Relaxed crystal structures

LaGaWO6 (P63/m), relaxed in r2SCAN:
{"group": "P6_3/m", "cell": {"a": 5.043, "c": 10.719}, "sites": [["La", "2b", 0, 0, 0], ["Ga", "2c", "1/3", "2/3", 0.25], ["W", "2d", "2/3", "1/3", 0.25], ["O", "12i", 0.0106, 0.3992, 0.6387]]}

LaGaWO6 (Pna21), relaxed in r2SCAN:
{"group": "Pna2_1", "cell": {"a": 10.868, "b": 5.412, "c": 7.504}, "sites": [["La", "4a", 0.0404, 0.4583, 0.25], ["Ga", "4a", 0.139, 0.9642, 0.9944], ["W", "4a", 0.3533, 0.4542, 0.003], ["O", "4a", 0.973, 0.779, 0.0345], ["O", "4a", 0.522, 0.2685, 0.9667], ["O", "4a", 0.2153, 0.6361, 0.0498], ["O", "4a", 0.2902, 0.1398, 0.9482], ["O", "4a", 0.1442, 0.0374, 0.2566], ["O", "4a", 0.1281, 0.859, 0.7452]]}

LaGaWO6 (P21/c), relaxed in r2SCAN:
{"group": "P2_1/c", "cell": {"a": 5.222, "b": 8.803, "c": 10.147, "beta": 93.1}, "sites": [["La", "4e", 0.7576, 0.1889, 0.0067], ["Ga", "4e", 0.7125, 0.9147, 0.2588], ["W", "4e", 0.7867, 0.5792, 0.2272], ["O", "4e", 0.1267, 0.2493, 0.1509], ["O", "4e", 0.6151, 0.7325, 0.136], ["O", "4e", 0.6116, 0.4167, 0.1436], ["O", "4e", 0.0877, 0.577, 0.1376], ["O", "4e", -0.0063, 0.9631, 0.1416], ["O", "4e", 0.4875, 0.037, 0.1443]]}

LaGaWO6 (P21/c), relaxed in r2SCAN:
{"group": "P2_1/c", "cell": {"a": 5.196, "b": 14.94, "c": 5.933, "beta": 87.89}, "sites": [["La", "4e", 0.7604, 0.0007, 0.2324], ["W", "4e", 0.3108, 0.1745, 0.325], ["Ga", "4e", 0.7992, 0.1625, 0.6919], ["O", "4e", 0.392, 0.1002, 0.1039], ["O", "4e", 0.8804, 0.0762, 0.8964], ["O", "4e", 0.0265, 0.1052, 0.4472], ["O", "4e", 0.5129, 0.1049, 0.5474], ["O", "4e", 0.116, 0.2568, 0.1709], ["O", "4e", 0.5977, 0.252, 0.8377]]}

LaGaWO6 (P21/c), relaxed in r2SCAN:
{"group": "P2_1/n", "cell": {"a": 6.28, "b": 9.182, "c": 8.82, "beta": 91.46}, "sites": [["La", "4e", 0.7783, 0.4858, 0.1519], ["W", "4e", 0.3406, 0.2973, 0.2568], ["Ga", "4e", 0.9734, 0.1434, 0.0712], ["O", "4e", 0.2538, 0.1422, 0.1481], ["O", "4e", 0.9374, 0.3234, -0.066], ["O", "4e", 0.7569, 0.1974, 0.1943], ["O", "4e", 0.956, 0.9325, 0.1246], ["O", "4e", 0.0972, 0.3702, 0.3057], ["O", "4e", 0.4119, 0.4096, 0.0953]]}

LaGaWO6 (P21/m), relaxed in r2SCAN:
{"group": "P2_1/m", "cell": {"a": 5.406, "b": 5.395, "c": 7.871, "beta": 90.23}, "sites": [["La", "2e", 0.2467, 0.25, 0.4992], ["Ga", "2e", 0.7455, 0.25, 0.2432], ["W", "2e", 0.7532, 0.25, 0.7793], ["O", "2e", 0.7109, 0.25, 0.0013], ["O", "2e", 0.7907, 0.25, 0.4981], ["O", "4f", 0.0075, 0.5036, 0.2475], ["O", "4f", 0.4955, 0.5066, 0.2862]]}

LaGaWO6 (R3), relaxed in r2SCAN:
{"group": "R3", "cell": {"a": 5.437, "c": 13.311}, "sites": [["La", "3a", 0, 0, 0.243], ["Ga", "3a", 0, 0, -0.0062], ["W", "3a", 0, 0, 0.4935], ["O", "9b", 0.5467, -0.006, 0.2445], ["O", "9b", 0.4633, 0.0043, 0.7467]]}

LaGaWO6 (P21/c), relaxed in r2SCAN:
{"group": "P2_1/n", "cell": {"a": 7.539, "b": 10.891, "c": 5.41, "beta": 89.54}, "sites": [["La", "4e", 0.2451, 0.0405, 0.4597], ["Ga", "4e", 0.9913, 0.132, 0.9624], ["W", "4e", 0.0009, 0.3503, 0.4526], ["O", "4e", 0.0326, 0.9782, 0.7648], ["O", "4e", 0.966, 0.5254, 0.2779], ["O", "4e", 0.0493, 0.2171, 0.6395], ["O", "4e", 0.9491, 0.2876, 0.141], ["O", "4e", 0.2579, 0.1429, 0.0364], ["O", "4e", 0.7416, 0.1271, 0.8583]]}

LaGaWO6 (P-31c), relaxed in r2SCAN:
{"group": "P-31c", "cell": {"a": 5.158, "c": 10.346}, "sites": [["La", "2b", 0, 0, 0], ["Ga", "2c", "1/3", "2/3", 0.25], ["W", "2d", "2/3", "1/3", 0.25], ["O", "12i", 0.381, 0.0081, 0.1452]]}

LaGaWO6 (P2/c), relaxed in r2SCAN:
{"group": "P2/c", "cell": {"a": 5.241, "b": 9.315, "c": 5.079, "beta": 86.07}, "sites": [["La", "2e", 0, 0.7645, 0.25], ["Ga", "2f", 0.5, 0.0493, 0.25], ["W", "2f", 0.5, 0.3946, 0.25], ["O", "4g", 0.2787, 0.2673, 0.1297], ["O", "4g", 0.302, 0.4358, 0.5712], ["O", "4g", 0.2931, 0.0755, 0.5578]]}

LaGaTeO6 (Pna21), relaxed in r2SCAN:
{"group": "Pna2_1", "cell": {"a": 10.745, "b": 5.491, "c": 7.531}, "sites": [["La", "4a", 0.0404, 0.459, 0.25], ["Ga", "4a", 0.1444, 0.9554, 0.9958], ["Te", "4a", 0.3577, 0.4535, 0.0021], ["O", "4a", 0.9686, 0.7708, 0.0365], ["O", "4a", 0.5193, 0.2825, 0.967], ["O", "4a", 0.2059, 0.6228, 0.0451], ["O", "4a", 0.2887, 0.1413, 0.9442], ["O", "4a", 0.1429, 0.0454, 0.2559], ["O", "4a", 0.1287, 0.853, 0.7443]]}

LaGaWO6 (Pmmn), relaxed in r2SCAN:
{"group": "Pmmn", "origin": 2, "cell": {"a": 5.395, "b": 15.737, "c": 5.406}, "sites": [["La", "2a", 0.25, 0.25, 0.7492], ["La", "2b", 0.75, 0.25, 0.2559], ["W", "4e", 0.25, 0.3896, 0.2542], ["Ga", "4e", 0.75, 0.3782, 0.7556], ["O", "2a", 0.25, 0.25, 0.2924], ["O", "2b", 0.75, 0.25, 0.7129], ["O", "4e", 0.25, 0.5007, 0.2119], ["O", "8g", 0.4966, 0.376, 0.4937], ["O", "8g", 0.4933, 0.357, 0.0057]]}
